Relaxed point defects in NaBrO2 (P21/c)

Each is one defect in a periodic cell, named by the atoms that it adds and removes. Nearby atoms may have rearranged, and its site needn't be the most stable one. Unless it was free, the lattice is the bulk crystal's, which may come from another functional.

One Na vacancy (Br20Na19O40, charge -1), loosely relaxed in r2SCAN:
79
Lattice="0 11.2055 0 1.5235 0 -11.1668 -10.0719 0 -5.5036" pbc="T T T"
Br -7.43 4.653 -15.472
Br -6.759 10.251 -14.988
O -8.48 10.394 -15.027
Na -5.874 7.355 -14.477
O -7.611 3.704 -14.035
O -3.564 7.819 -13.385
O -7.942 7.786 -13.335
Na -5.419 3.913 -13.227
Br -8.954 0.907 -12.873
Br -4.693 0.869 -12.785
O -3.013 0.447 -12.616
O -7.287 0.473 -12.58
O -1.171 6.108 -12.472
O -5.497 6.155 -12.408
Br -8.18 6.517 -12.156
Br -3.806 6.528 -12.229
O -0.67 2.285 -11.808
O -9.229 2.152 -11.667
Na -7.356 9.475 -11.721
Na -3.017 9.48 -11.718
O -4.889 2.174 -11.629
Na -2.595 1.713 -10.576
O -5.092 8.997 -10.606
O -0.816 8.995 -10.633
Na -6.999 1.701 -10.526
Br -6.119 4.703 -10.038
Br -1.77 4.698 -10.023
O -8.76 5.103 -9.783
O -4.433 5.1 -9.816
O -0.091 5.106 -9.809
O -7.026 10.672 -9.665
O -2.711 10.704 -9.661
Br -1.033 10.272 -9.453
Br -5.344 10.282 -9.436
Na -0.077 7.34 -8.968
O -6.364 3.401 -8.898
O -2.034 3.407 -8.87
Na -8.788 7.33 -8.896
Na -4.482 7.324 -8.949
Na 0.258 3.862 -7.779
O -6.564 7.753 -7.813
O -2.194 7.788 -7.84
Na -8.446 3.84 -7.716
Na -4.123 3.864 -7.749
Br -3.262 0.887 -7.249
O -5.874 0.411 -7.066
O -1.571 0.495 -7.074
Br -7.549 0.941 -7.084
O -4.128 6.108 -6.888
O 0.211 6.106 -6.883
O -8.468 6.044 -6.845
Br -2.439 6.495 -6.685
Br -6.791 6.478 -6.63
Na -1.587 9.471 -6.189
O -3.476 2.186 -6.093
O -7.511 2.376 -6.111
Na -5.952 9.453 -6.137
Na -1.199 1.684 -5.005
O -7.989 8.977 -4.996
O -3.673 9.003 -5.038
O 0.674 8.991 -5.046
Na -5.519 1.745 -4.931
Br -0.37 4.699 -4.516
Br -4.716 4.733 -4.421
O -3.02 5.13 -4.265
O -7.279 5.181 -4.195
O -1.265 10.671 -4.151
O -5.596 10.711 -4.109
Br -3.912 10.317 -3.901
Br 0.421 10.304 -3.91
O -0.613 3.396 -3.378
Na -3.026 7.349 -3.361
O -4.914 3.43 -3.268
Na -2.67 3.902 -2.227
O -0.769 7.808 -2.224
Br -1.838 0.929 -1.674
O -0.149 0.531 -1.503
Br -1.01 6.505 -1.079
Na -0.248 9.571 -0.562

One Br vacancy (Br19Na20O40, charge -3), relaxed in r2SCAN:
79
Lattice="0 11.2055 0 1.5235 0 -11.1668 -10.0719 0 -5.5036" pbc="T T T"
Na -8.385 1.674 -16.158
Br -7.563 4.697 -15.609
O -8.4 10.71 -15.168
Br -6.729 10.25 -15.01
O -7.749 3.371 -14.488
Na -5.912 7.344 -14.492
O -3.609 7.774 -13.375
Na -5.608 3.78 -13.287
O -7.952 7.797 -13.347
O -6.581 0.437 -12.786
O -2.451 0.561 -12.837
Br -4.839 0.811 -12.778
O -5.537 6.048 -12.471
O -1.195 6.035 -12.478
Br -8.206 6.509 -12.163
Br -3.864 6.48 -12.221
Na -7.499 9.676 -11.839
Na -2.974 9.682 -11.827
O -0.482 2.134 -11.655
O -4.84 2.162 -11.641
O -9.086 2.628 -11.255
Na -7.202 1.685 -10.847
Na -2.622 1.685 -10.749
O -4.983 9.009 -10.595
O -0.712 9.017 -10.534
Br -1.814 4.648 -10.028
Br -6.156 4.685 -10.001
O -0.132 5.045 -9.787
O -4.468 5.17 -9.816
O -8.8 5.288 -9.738
O -6.997 10.679 -9.735
O -2.633 10.75 -9.682
Br -5.311 10.33 -9.491
Br -0.955 10.353 -9.42
Na -0.124 7.301 -8.953
O -2.115 3.321 -8.939
Na -8.843 7.409 -8.867
Na -4.471 7.357 -8.925
O -6.314 3.502 -8.732
Na -8.494 3.711 -7.869
Na -4.123 3.855 -7.754
O -6.526 7.823 -7.771
O -2.194 7.819 -7.786
Na 0.387 3.641 -7.583
Br -3.266 0.897 -7.16
Br -7.626 0.825 -7.126
O -5.911 0.43 -6.963
O -1.572 0.549 -6.988
O -8.455 6.084 -6.862
O -4.108 6.103 -6.875
O 0.19 6.12 -6.918
Br -6.779 6.493 -6.652
Br -2.419 6.488 -6.664
O -3.576 2.233 -6.071
Na -5.908 9.472 -6.067
Na -1.623 9.538 -6.112
O -7.781 2.176 -6.01
O -8.063 8.984 -5.062
Na -0.825 1.726 -4.981
O -3.687 9.007 -4.991
O 0.662 9.08 -5.049
Na -5.561 1.635 -4.868
Br -4.808 4.719 -4.427
Br -0.384 4.761 -4.448
O -3.121 5.091 -4.204
O -7.415 5.163 -4.221
O -1.276 10.667 -4.07
O -5.606 10.621 -3.978
Br 0.407 10.316 -3.801
Br -3.899 10.278 -3.744
Na -3.067 7.307 -3.368
O -5.073 3.419 -3.288
O -0.661 3.516 -3.246
Na -2.725 3.712 -2.21
O -0.834 7.834 -2.181
O -0.009 0.56 -1.578
Br -1.924 0.784 -1.647
Br -1.047 6.483 -1.084
Na -0.229 9.621 -0.609

One Br vacancy (Br19Na20O40, charge -2, atomic moments summing to 0.8 μB), loosely relaxed in r2SCAN:
79
Lattice="0 11.2055 0 1.5235 0 -11.1668 -10.0719 0 -5.5036" pbc="T T T"
Na -8.418 1.676 -16.181
Br -7.579 4.713 -15.53
O -8.419 10.743 -15.176
Br -6.749 10.294 -15.004
Na -5.906 7.377 -14.469
O -7.783 3.394 -14.403
O -7.986 7.819 -13.393
O -3.573 7.836 -13.36
Na -5.498 3.899 -13.268
O -2.383 0.547 -12.759
Br -4.924 0.908 -12.718
O -6.651 0.58 -12.638
O -1.187 6.017 -12.504
O -5.511 6.153 -12.426
Br -3.825 6.542 -12.21
Br -8.222 6.56 -12.175
Na -7.481 9.679 -11.841
Na -3.002 9.666 -11.803
O -0.475 2.132 -11.642
O -4.821 2.236 -11.564
Na -2.606 1.68 -10.65
O -5.056 9.044 -10.591
O -0.71 9.002 -10.598
Na -7.015 1.804 -10.509
Br -1.779 4.663 -10.043
Br -6.085 4.831 -9.952
O -8.467 5.248 -10.018
O -0.091 5.069 -9.863
O -4.34 5.076 -9.82
O -7.051 10.736 -9.728
O -2.653 10.687 -9.67
Br -5.377 10.334 -9.45
Br -0.96 10.315 -9.462
Na -0.101 7.331 -8.983
Na -8.803 7.36 -9.012
O -1.992 3.369 -8.884
Na -4.386 7.342 -8.936
O -6.317 3.5 -8.82
Na -4.087 3.819 -7.765
Na 0.211 3.789 -7.758
O -6.482 7.85 -7.782
O -2.175 7.761 -7.796
Na -8.191 3.841 -7.488
Br -3.31 0.831 -7.227
Br -7.724 0.817 -7.125
O -5.932 0.545 -7.045
O -1.614 0.454 -7.025
O 0.207 6.062 -6.982
O -8.431 6.117 -6.905
O -4.086 6.066 -6.874
Br -2.392 6.439 -6.662
Br -6.762 6.558 -6.643
O -3.537 2.144 -6.08
Na -1.62 9.453 -6.125
Na -5.945 9.575 -6.121
O -7.813 2.145 -5.95
O 0.593 2.934 -5.561
O 0.637 9.123 -5.091
Na -1.42 1.522 -4.956
O -8.051 9.008 -5.014
O -3.763 9.023 -5.046
Na -5.61 1.67 -4.929
Br 0.064 4.134 -4.422
Br -4.749 4.742 -4.435
O -7.42 5.147 -4.185
O -3.068 5.123 -4.231
O -1.343 10.582 -4.036
O -5.64 10.676 -3.979
Br -3.949 10.272 -3.799
Br 0.367 10.324 -3.803
O -0.932 3.083 -3.388
Na -3.083 7.338 -3.384
O -5.017 3.432 -3.301
O -0.81 7.734 -2.314
Na -2.778 3.726 -2.205
O 0.087 0.51 -1.599
Br -1.988 0.77 -1.613
Br -1.029 6.44 -1.156
Na -0.203 9.596 -0.655

One interstitial O atom (Br20Na20O41, charge -2), loosely relaxed in r2SCAN:
81
Lattice="0 11.2055 0 1.5235 0 -11.1668 -10.0719 0 -5.5036" pbc="T T T"
Na -8.402 1.781 -16.047
Br -7.578 4.792 -15.567
O -8.381 10.762 -15.164
Br -6.691 10.378 -15.009
O -7.83 3.475 -14.424
Na -5.901 7.392 -14.416
O -3.582 7.725 -13.451
O -7.982 7.805 -13.375
Na -5.692 3.924 -13.257
Br -4.79 0.802 -12.704
O -3.104 0.4 -12.581
O -7.473 0.582 -12.512
O -1.138 6.285 -12.486
O -5.529 6.162 -12.411
Br -3.833 6.488 -12.217
Br -8.167 6.566 -12.085
Na -2.99 9.407 -11.778
Na -7.475 9.52 -11.813
O -4.981 2.174 -11.638
O -0.489 2.167 -11.618
Na -2.649 1.778 -10.644
O -5.062 8.94 -10.641
O -0.701 9.002 -10.61
Na -7.034 1.827 -10.469
Br -6.118 4.819 -9.993
Br -1.839 4.772 -9.998
O -8.228 5.144 -10.024
O -4.257 5.042 -9.903
O -0.117 5.154 -9.877
O -7.037 10.646 -9.78
O -2.671 10.686 -9.746
Br -5.368 10.225 -9.502
Br -0.989 10.313 -9.49
Na -8.713 7.234 -8.973
O -1.967 3.402 -8.906
O -6.235 3.453 -8.86
Na -4.389 7.205 -8.948
Na -0.096 7.333 -8.899
O -2.247 7.787 -7.864
Na -4.096 3.927 -7.83
Na -8.21 3.985 -7.773
Na 0.208 3.994 -7.738
O -6.396 7.786 -7.749
Br -3.378 0.872 -7.47
Br -7.759 0.763 -7.278
Br 0.912 0.953 -7.264
O -6.063 0.358 -7.153
O -1.71 0.488 -7.118
O -4.065 6.036 -6.782
O -8.373 6.155 -6.85
O 0.217 6.173 -6.839
Br -6.681 6.491 -6.601
Br -2.404 6.543 -6.609
O -3.723 2.15 -6.34
O -7.918 2.123 -6.188
Na -1.677 9.502 -6.213
O 0.617 2.247 -6.133
Na -5.906 9.421 -6.129
Na -5.746 1.582 -5.188
O 0.534 9.051 -5.145
Na -1.553 1.935 -5.003
O -3.646 9.017 -4.992
O -8.011 9.032 -4.945
Br -0.349 4.908 -4.402
O -2.174 5.24 -4.334
O -7.459 5.276 -4.157
O -1.296 10.851 -4.159
O -5.62 10.669 -4.135
Br 0.376 10.379 -4.018
Br -4.257 3.836 -3.944
Br -3.933 10.333 -3.867
O -5.74 3.044 -3.519
Na -3.059 7.209 -3.474
O -3.096 2.648 -3.424
O -0.229 3.74 -3.093
O -0.639 7.909 -2.227
Na -2.144 4.051 -1.9
Br -1.784 0.999 -1.743
O -0.201 0.359 -1.37
Br -0.975 6.651 -1.064
Na -0.157 9.459 -0.512

One interstitial O atom (Br20Na20O41, charge -1, atomic moments summing to 0.8 μB), loosely relaxed in r2SCAN:
81
Lattice="0 11.2055 0 1.5235 0 -11.1668 -10.0719 0 -5.5036" pbc="T T T"
Na -8.369 1.72 -16.062
Br -7.528 4.779 -15.616
O -8.424 10.704 -15.161
Br -6.727 10.345 -15
O -7.782 3.466 -14.47
Na -5.865 7.398 -14.438
O -3.569 7.759 -13.453
O -7.946 7.801 -13.368
Na -5.693 3.92 -13.262
Br -4.785 0.835 -12.714
O -3.099 0.436 -12.575
O -7.471 0.578 -12.528
O -5.504 6.142 -12.407
O -1.151 6.243 -12.439
Br -3.808 6.503 -12.252
Br -8.178 6.549 -12.148
Na -3.013 9.44 -11.779
Na -7.433 9.528 -11.796
O -4.985 2.185 -11.617
O -0.512 2.152 -11.585
O -5.111 8.952 -10.668
Na -2.662 1.743 -10.604
O -0.731 8.998 -10.63
Na -7.052 1.783 -10.479
Br -1.778 4.759 -10.042
Br -6.049 4.778 -9.938
O -8.5 5.126 -9.933
O -0.083 5.168 -9.886
O -4.321 5.115 -9.817
O -7.056 10.654 -9.754
O -2.696 10.663 -9.733
Br -5.38 10.238 -9.514
Br -1.007 10.299 -9.495
Na -8.737 7.337 -8.95
O -1.962 3.432 -8.915
Na -4.395 7.32 -8.926
Na -0.105 7.355 -8.942
O -6.228 3.423 -8.832
O -2.224 7.808 -7.887
Na 0.258 3.944 -7.812
O -6.421 7.793 -7.772
Na -4.041 3.944 -7.745
Na -8.197 3.966 -7.691
Br -3.39 0.863 -7.479
Br -7.735 0.785 -7.31
Br 0.916 0.949 -7.272
O -6.047 0.359 -7.152
O -1.717 0.494 -7.135
O 0.218 6.131 -6.91
O -8.394 6.167 -6.863
O -4.056 6.09 -6.764
Br -6.705 6.518 -6.602
Br -2.388 6.577 -6.633
O -3.729 2.129 -6.33
O -7.91 2.108 -6.18
Na -1.68 9.524 -6.224
O 0.614 2.247 -6.138
Na -5.924 9.435 -6.13
Na -5.748 1.556 -5.169
Na -1.596 1.806 -5.054
O 0.557 9.037 -5.139
O -8.024 9.021 -4.955
O -3.661 9.031 -5.01
Br -0.285 4.756 -4.424
O -7.42 5.284 -4.196
O -1.99 5.364 -4.186
O -1.312 10.814 -4.176
O -5.642 10.663 -4.11
Br -4.292 3.87 -3.97
Br 0.361 10.36 -4.01
Br -3.945 10.345 -3.883
O -3.065 2.741 -3.481
O -5.738 3.037 -3.512
Na -2.99 7.309 -3.416
O -0.214 3.686 -3.069
O -0.7 7.89 -2.25
Na -2.134 4.021 -1.882
Br -1.836 0.952 -1.683
O -0.213 0.388 -1.405
Br -0.985 6.635 -1.07
Na -0.18 9.471 -0.544

One interstitial Na atom (Br20Na21O40, charge +1), loosely relaxed in r2SCAN:
81
Lattice="0 11.2055 0 1.5235 0 -11.1668 -10.0719 0 -5.5036" pbc="T T T"
Na -8.38 1.771 -16.085
Br -7.541 4.711 -15.549
O -8.376 10.778 -15.233
Br -6.72 10.302 -14.985
Na -5.988 7.293 -14.5
O -7.811 3.418 -14.406
Na -5.515 3.825 -13.335
O -8.001 7.804 -13.347
O -3.893 7.848 -13.26
Br -8.953 0.928 -12.77
Br -4.642 0.852 -12.82
O -2.955 0.449 -12.641
O -7.275 0.49 -12.578
O -1.171 6.214 -12.536
O -5.693 6.012 -12.397
Br -8.236 6.502 -12.204
Br -4.06 6.541 -12.102
O -4.852 2.186 -11.711
O -0.562 2.213 -11.747
Na -7.197 9.461 -11.727
Na -3.011 9.504 -11.659
O -9.162 2.206 -11.595
Na -2.627 1.773 -10.602
O -0.718 9.069 -10.64
Na -6.917 1.772 -10.536
O -5.047 9.03 -10.5
O -9.105 8.849 -10.417
Br -1.791 4.764 -10.08
Br -6.175 4.685 -9.978
O -4.484 5.104 -9.838
O -0.119 5.203 -9.849
O -8.766 5.092 -9.743
O -6.945 10.798 -9.66
O -2.625 10.78 -9.643
Br -9.429 10.328 -9.527
Br -0.921 10.406 -9.531
Br -5.296 10.322 -9.348
Na -0.121 7.408 -8.982
O -2.033 3.462 -8.943
Na -4.505 7.307 -8.912
O -6.357 3.4 -8.807
Na -8.479 7.261 -8.797
O -2.27 7.836 -7.878
Na -4.13 3.906 -7.786
Na 0.194 3.906 -7.774
Na -8.435 3.844 -7.664
O -6.472 7.75 -7.671
Br -3.249 1.066 -7.332
Br -7.593 0.904 -7.163
O -1.547 0.734 -7.111
O -5.899 0.516 -6.998
O -4.116 6.092 -6.858
O -8.402 6.049 -6.772
O 0.125 6.165 -6.841
Br -2.427 6.486 -6.77
Na -1.954 9.755 -6.558
Br -6.733 6.464 -6.502
Na -6.068 9.51 -6.165
O -3.543 2.264 -6.104
O -7.809 2.188 -5.999
Na -1.16 1.701 -4.958
O -8.039 9.005 -4.977
Na -5.525 1.648 -4.915
O -3.382 8.818 -4.848
Br -4.691 4.619 -4.498
Br -0.375 4.686 -4.469
Na -1.174 8.038 -4.419
O -3.018 5.081 -4.253
O -1.08 10.503 -4.292
O -7.365 5.065 -4.183
O -5.438 10.533 -4.152
Br -3.78 10.183 -3.791
O -4.924 3.379 -3.294
O -0.613 3.407 -3.303
Na -3.667 7.083 -3.278
O -0.628 7.806 -2.284
Na -2.67 3.897 -2.168
Br -1.837 0.899 -1.707
O -0.15 0.52 -1.509
Br -0.996 6.521 -1.149
Na -0.146 9.507 -0.628

One interstitial Br atom (Br21Na20O40, charge +1, atomic moments summing to 1.7 μB), loosely relaxed in r2SCAN:
81
Lattice="0 11.2055 0 1.5235 0 -11.1668 -10.0719 0 -5.5036" pbc="T T T"
Na -8.396 1.743 -16.084
Br -7.481 4.682 -15.466
O -8.478 10.761 -15.157
Br -6.791 10.352 -14.993
Na -5.648 7.396 -14.459
O -7.639 3.365 -14.329
O -7.806 7.801 -13.365
Na -5.45 3.84 -13.235
O -3.495 7.802 -13.061
Br -8.947 0.901 -12.751
Br -4.64 0.853 -12.77
O -2.958 0.379 -12.649
O -7.267 0.491 -12.558
O -5.468 6.075 -12.378
O -1.112 5.991 -12.227
Br -8.075 6.492 -12.247
Br -3.828 6.503 -11.961
O -0.525 2.089 -11.679
Na -7.297 9.469 -11.681
O -4.812 2.105 -11.561
O -9.184 2.16 -11.558
Na -3.035 9.491 -11.554
Na -2.586 1.64 -10.593
O -0.758 8.996 -10.569
Na -6.956 1.671 -10.499
O -5.095 8.969 -10.456
Br -6.175 4.664 -10.074
Br -1.722 4.561 -10.04
O -8.791 5.061 -9.867
O -4.489 5.023 -9.847
O -0.047 4.936 -9.748
O -7.035 10.679 -9.597
O -2.66 10.694 -9.558
Br -0.958 10.295 -9.42
Br -5.353 10.284 -9.34
Na -0.002 7.259 -9.063
Na -8.832 7.279 -8.963
O -2.041 3.283 -8.891
O -6.418 3.373 -8.925
Na -4.61 7.251 -8.818
Na -4.203 3.641 -7.962
Na -8.465 3.789 -7.812
O -2.105 7.694 -7.797
O -6.718 7.753 -7.814
Na 0.345 3.828 -7.7
Br -7.636 0.957 -7.288
Br -3.155 0.98 -7.333
O -3.843 5.705 -7.169
O -1.516 0.581 -7.074
O -5.913 0.719 -7.131
O -8.541 5.909 -6.984
O 0.314 6.107 -6.973
Br -2.244 6.224 -6.91
Br -6.976 6.557 -6.563
Na -6.15 9.707 -6.266
Na -1.482 9.457 -6.24
O -7.925 2.224 -6.117
O -3.48 2.158 -6.129
O -3.661 10.233 -5.681
Na -5.742 1.958 -5.089
O 0.664 8.984 -5.093
Br -4.702 7.669 -5.043
O -8.08 9.086 -5.003
Na -1.16 1.689 -4.936
Br -0.414 4.7 -4.439
Br -4.696 4.732 -4.213
O -7.332 5.152 -4.163
O -5.681 11.013 -4.15
O -1.27 10.648 -4.139
Br -3.984 10.801 -4.097
O -3.01 5.041 -4.004
Br 0.41 10.24 -3.901
O -4.954 3.268 -3.295
O -0.594 3.352 -3.34
Na -2.967 7.254 -2.956
Na -2.596 3.798 -2.06
O -0.771 7.684 -2.124
Br -1.817 0.802 -1.674
O -0.137 0.386 -1.482
Br -0.915 6.319 -1.03
Na -0.206 9.412 -0.563

One interstitial Br atom (Br21Na20O40, charge +2, atomic moments summing to 0.8 μB), loosely relaxed in r2SCAN:
81
Lattice="0 11.2055 0 1.5235 0 -11.1668 -10.0719 0 -5.5036" pbc="T T T"
Na -8.401 1.709 -16.099
Br -7.456 4.651 -15.517
O -8.467 10.723 -15.16
Br -6.787 10.318 -15.001
Na -5.691 7.39 -14.446
O -7.635 3.381 -14.343
O -7.831 7.791 -13.358
Na -5.458 3.818 -13.248
O -3.497 7.819 -13.047
Br -8.919 0.896 -12.77
Br -4.636 0.857 -12.788
O -2.955 0.39 -12.668
O -7.249 0.445 -12.575
O -5.449 6.067 -12.401
O -1.146 5.986 -12.248
Br -8.114 6.505 -12.216
Br -3.821 6.497 -11.993
O -0.52 2.086 -11.675
Na -7.343 9.455 -11.654
O -4.812 2.101 -11.576
O -9.143 2.157 -11.581
Na -3.013 9.519 -11.55
Na -2.585 1.646 -10.602
Na -6.945 1.645 -10.504
O -5.083 8.956 -10.469
O -0.778 9.001 -10.549
Br -6.16 4.652 -10.105
Br -1.724 4.57 -10.026
O -4.477 5.024 -9.876
O -8.765 5.084 -9.858
O -0.052 4.965 -9.756
O -7.03 10.659 -9.594
O -2.666 10.721 -9.542
Br -5.349 10.269 -9.352
Br -0.97 10.3 -9.401
Na -0.013 7.286 -9.025
O -2.027 3.29 -8.881
O -6.407 3.376 -8.948
Na -8.857 7.281 -8.941
Na -4.585 7.25 -8.833
Na -4.211 3.622 -7.975
Na -8.454 3.775 -7.836
O -6.714 7.719 -7.798
O -2.152 7.673 -7.791
Na 0.358 3.842 -7.708
Br -7.624 0.958 -7.306
Br -3.148 0.978 -7.303
O -3.889 5.684 -7.157
O -1.508 0.594 -7.06
O -5.899 0.727 -7.147
O -8.524 5.893 -6.951
O 0.282 6.109 -6.95
Br -2.295 6.216 -6.891
Br -6.972 6.546 -6.546
Na -6.123 9.733 -6.267
Na -1.483 9.454 -6.235
O -7.922 2.216 -6.129
O -3.482 2.153 -6.106
O -3.668 10.227 -5.684
Na -5.752 1.964 -5.09
O 0.64 8.973 -5.07
Br -4.746 7.676 -4.987
O -8.069 9.091 -5.044
Na -1.111 1.691 -4.926
Br -0.387 4.714 -4.45
Br -4.677 4.754 -4.201
O -7.316 5.148 -4.188
O -5.684 11.028 -4.157
O -1.284 10.656 -4.139
Br -3.986 10.812 -4.106
O -2.996 5.051 -4.011
Br 0.387 10.23 -3.881
O -4.935 3.292 -3.297
O -0.57 3.375 -3.342
Na -2.942 7.295 -2.968
Na -2.56 3.786 -2.063
O -0.774 7.68 -2.096
Br -1.816 0.811 -1.684
O -0.137 0.39 -1.491
Br -0.964 6.362 -0.959
Na -0.24 9.432 -0.564

O in place of one Na atom (Br20Na19O41, charge +1, atomic moments summing to 1.7 μB), loosely relaxed in r2SCAN:
80
Lattice="0 11.2055 0 1.5235 0 -11.1668 -10.0719 0 -5.5036" pbc="T T T"
Br -7.471 4.615 -15.504
Br -6.31 10.01 -14.924
O -8.23 9.739 -14.837
Na -5.694 7.152 -14.444
O -7.725 3.79 -14.028
Na -5.382 3.858 -13.262
O -7.778 7.576 -13.339
O -3.562 7.775 -13.331
Br -8.944 1.015 -13.073
O -7.342 0.408 -12.781
Br -4.683 0.907 -12.817
O -2.997 0.509 -12.633
O -5.423 6.004 -12.409
O -1.12 6.192 -12.394
Br -3.765 6.482 -12.171
Br -8.111 6.426 -12.086
O -0.734 2.294 -11.763
Na -7.469 9.445 -11.799
O -9.158 2.128 -11.729
Na -3.156 9.517 -11.722
O -4.938 2.178 -11.645
O -5.22 8.98 -10.651
O -0.924 9.267 -10.748
Na -7.041 1.682 -10.6
Na -2.747 1.803 -10.532
Br -6.089 4.622 -10.037
Br -1.706 4.78 -9.993
O -4.408 5.02 -9.809
O -8.752 5.084 -9.795
O -7.154 10.691 -9.754
O -0.057 5.251 -9.708
O 1.186 10.929 -9.667
O -2.905 10.718 -9.632
Br -5.483 10.273 -9.501
Br -1.179 10.481 -9.528
Na -4.507 7.285 -9.032
O -6.355 3.334 -8.891
O -1.966 3.472 -8.868
Na -8.836 7.35 -8.88
Na 0.019 7.501 -8.889
O -6.583 7.676 -7.863
O -2.137 7.884 -7.855
Na -8.444 3.797 -7.784
Na -4.073 3.935 -7.726
Na 0.173 3.938 -7.692
Br -3.294 0.963 -7.303
O -1.602 0.567 -7.143
O -5.981 0.363 -7.041
Br -7.62 0.895 -6.987
O -4.081 6.189 -6.928
O -8.464 5.965 -6.825
O 0.267 6.157 -6.818
Br -6.774 6.377 -6.712
Br -2.404 6.6 -6.698
Na -5.736 9.355 -6.284
Na -1.651 9.577 -6.193
O -3.5 2.237 -6.122
O -7.547 2.364 -6.097
Na -1.199 1.761 -5.086
O 0.529 9.029 -5.088
O -3.685 9.064 -5.002
Na -5.477 1.85 -4.949
O -7.535 8.786 -4.934
Br -0.382 4.736 -4.484
Br -4.654 4.794 -4.433
O -7.321 5.003 -4.247
O -2.988 5.252 -4.229
O -5.605 10.847 -4.174
O -1.329 10.799 -4.126
Br 0.361 10.376 -3.98
Br -3.958 10.344 -3.851
O -0.645 3.422 -3.362
O -4.854 3.487 -3.285
Na -2.98 7.419 -3.291
Na -2.67 4.026 -2.184
O -0.724 7.921 -2.124
Br -1.858 1.044 -1.698
O -0.179 0.73 -1.565
Br -0.976 6.631 -0.969
Na -0.357 9.743 -0.569

O in place of one Na atom (Br20Na19O41, charge -1), loosely relaxed in r2SCAN:
80
Lattice="0 11.2055 0 1.5235 0 -11.1668 -10.0719 0 -5.5036" pbc="T T T"
Br -7.344 4.727 -15.527
O -8.625 9.626 -15.12
Br -6.942 10.017 -15.087
Na -5.761 7.333 -14.454
O -7.52 3.818 -14.068
O -3.518 7.862 -13.374
Na -5.342 3.975 -13.296
O -7.779 7.701 -13.225
Br -4.758 0.921 -12.911
O -3.074 0.544 -12.707
O -7.534 0.36 -12.638
O -1.116 6.137 -12.524
O -5.395 6.148 -12.388
Br -3.711 6.554 -12.226
Br -8.106 6.435 -12.074
O -0.705 2.33 -11.861
Na -3.077 9.593 -11.752
O -5.012 2.194 -11.734
Na -7.239 9.386 -11.674
O -0.998 9.054 -10.772
Na -2.657 1.904 -10.657
O -9.373 9.025 -10.576
O -5.025 9.071 -10.574
Na -6.99 1.698 -10.52
Br -6.059 4.679 -10.053
Br -1.735 4.874 -10.026
O -0.044 5.259 -9.866
O -8.715 5.006 -9.817
O -4.393 5.127 -9.797
Br -0.968 10.48 -9.745
O -7.012 10.696 -9.706
O -2.647 10.972 -9.714
Br -5.337 10.333 -9.392
Na -8.724 7.269 -8.975
Na -4.381 7.357 -8.993
Na 0.171 7.566 -8.983
O -6.294 3.38 -8.907
O -1.996 3.547 -8.913
O 0.597 1.473 -8.568
Na 0.305 3.772 -8.011
O -6.503 7.729 -7.919
O -2.045 7.858 -7.865
Na -8.401 3.812 -7.753
Na -4.057 3.952 -7.739
Br -3.234 0.968 -7.319
Br 0.885 0.705 -7.152
O -5.941 0.401 -7.115
Br -7.622 0.902 -7.068
O -8.386 6.009 -6.915
O 0.309 6.016 -6.919
O -4 6.191 -6.926
O -1.67 0.389 -6.836
Br -6.717 6.471 -6.717
Br -2.298 6.54 -6.744
Na -5.906 9.45 -6.186
O -3.55 2.212 -6.122
O -7.559 2.359 -6.129
Na -1.645 9.419 -6.111
O 0.814 1.954 -6.007
O -7.839 8.847 -5.053
Na -5.55 1.79 -4.997
O -3.741 9.04 -5.034
Na -1.39 1.669 -4.856
Br -0.334 4.649 -4.562
Br -4.638 4.784 -4.473
O -7.182 5.225 -4.265
O -2.944 5.179 -4.306
O -5.659 10.79 -4.139
O -1.263 10.603 -4.047
Br 0.44 10.285 -3.878
Br -3.99 10.357 -3.902
O -0.62 3.385 -3.39
Na -2.979 7.391 -3.382
O -4.841 3.469 -3.332
O -0.698 7.728 -2.356
Na -2.629 3.965 -2.258
Br -1.858 0.971 -1.702
O -0.213 0.475 -1.412
Br -0.949 6.492 -1.135
Na -0.416 9.45 -0.758

O in place of one Br atom (Br19Na20O41, charge +1), loosely relaxed in r2SCAN:
80
Lattice="0 11.2055 0 1.5235 0 -11.1668 -10.0719 0 -5.5036" pbc="T T T"
Na -8.374 1.766 -16.11
Br -7.516 4.703 -15.559
O -8.419 10.801 -15.255
Br -6.79 10.323 -14.909
O -7.745 3.406 -14.412
Na -5.873 7.337 -14.449
O -3.593 7.803 -13.366
Na -5.476 3.916 -13.303
O -7.976 7.769 -13.344
Br -4.647 0.948 -12.871
O -8.708 1.173 -12.664
O -3.006 0.461 -12.575
O -7.499 0.595 -12.494
O -1.188 6.068 -12.49
O -5.519 6.121 -12.413
Br -8.188 6.45 -12.215
Br -3.833 6.51 -12.217
O -8.99 2.08 -11.682
O -4.911 2.192 -11.679
O -0.577 2.2 -11.708
Na -7.439 9.467 -11.725
Na -2.975 9.465 -11.693
O -5.055 9.009 -10.597
O -0.705 9.038 -10.575
Na -2.63 1.71 -10.536
Na -6.884 1.733 -10.437
Br -1.784 4.689 -10.056
Br -6.099 4.715 -9.987
O -0.096 5.063 -9.862
O -8.748 5.068 -9.784
O -4.417 5.123 -9.794
O -6.992 10.691 -9.71
O -2.641 10.693 -9.638
Br -5.322 10.287 -9.451
Br -0.953 10.321 -9.413
Na -0.134 7.296 -8.964
O -2.034 3.401 -8.904
Na -8.812 7.293 -8.906
Na -4.465 7.334 -8.913
O -6.32 3.421 -8.83
Na 0.218 3.753 -7.844
O -6.543 7.822 -7.769
O -2.184 7.796 -7.813
Na -8.401 3.881 -7.708
Na -4.084 3.888 -7.732
Br -7.586 0.891 -7.211
Br -3.213 0.891 -7.233
O -1.522 0.537 -7.052
O -5.9 0.485 -7.036
O 0.217 5.985 -6.932
O -4.119 6.122 -6.859
O -8.454 6.104 -6.837
Br -2.432 6.507 -6.662
Br -6.783 6.538 -6.61
Na -1.624 9.495 -6.181
O -7.818 2.189 -6.064
O -3.476 2.191 -6.102
Na -5.96 9.503 -6.089
Na -5.558 1.749 -4.982
Na -1.152 1.673 -5.031
O -3.699 9.027 -5.012
O 0.638 8.998 -5.039
O -7.994 9.055 -4.891
Br -0.341 4.625 -4.544
Br -4.697 4.708 -4.471
O -3.011 5.094 -4.268
O -7.366 5.131 -4.19
O -1.274 10.694 -4.105
O -5.606 10.753 -4.046
Br -3.924 10.332 -3.874
Br 0.404 10.29 -3.892
O -0.592 3.341 -3.388
Na -3.069 7.321 -3.37
O -4.951 3.422 -3.319
Na -2.676 3.856 -2.226
O -0.797 7.789 -2.25
Br -1.863 0.896 -1.675
O -0.174 0.512 -1.497
Br -1.037 6.494 -1.103
Na -0.197 9.497 -0.598
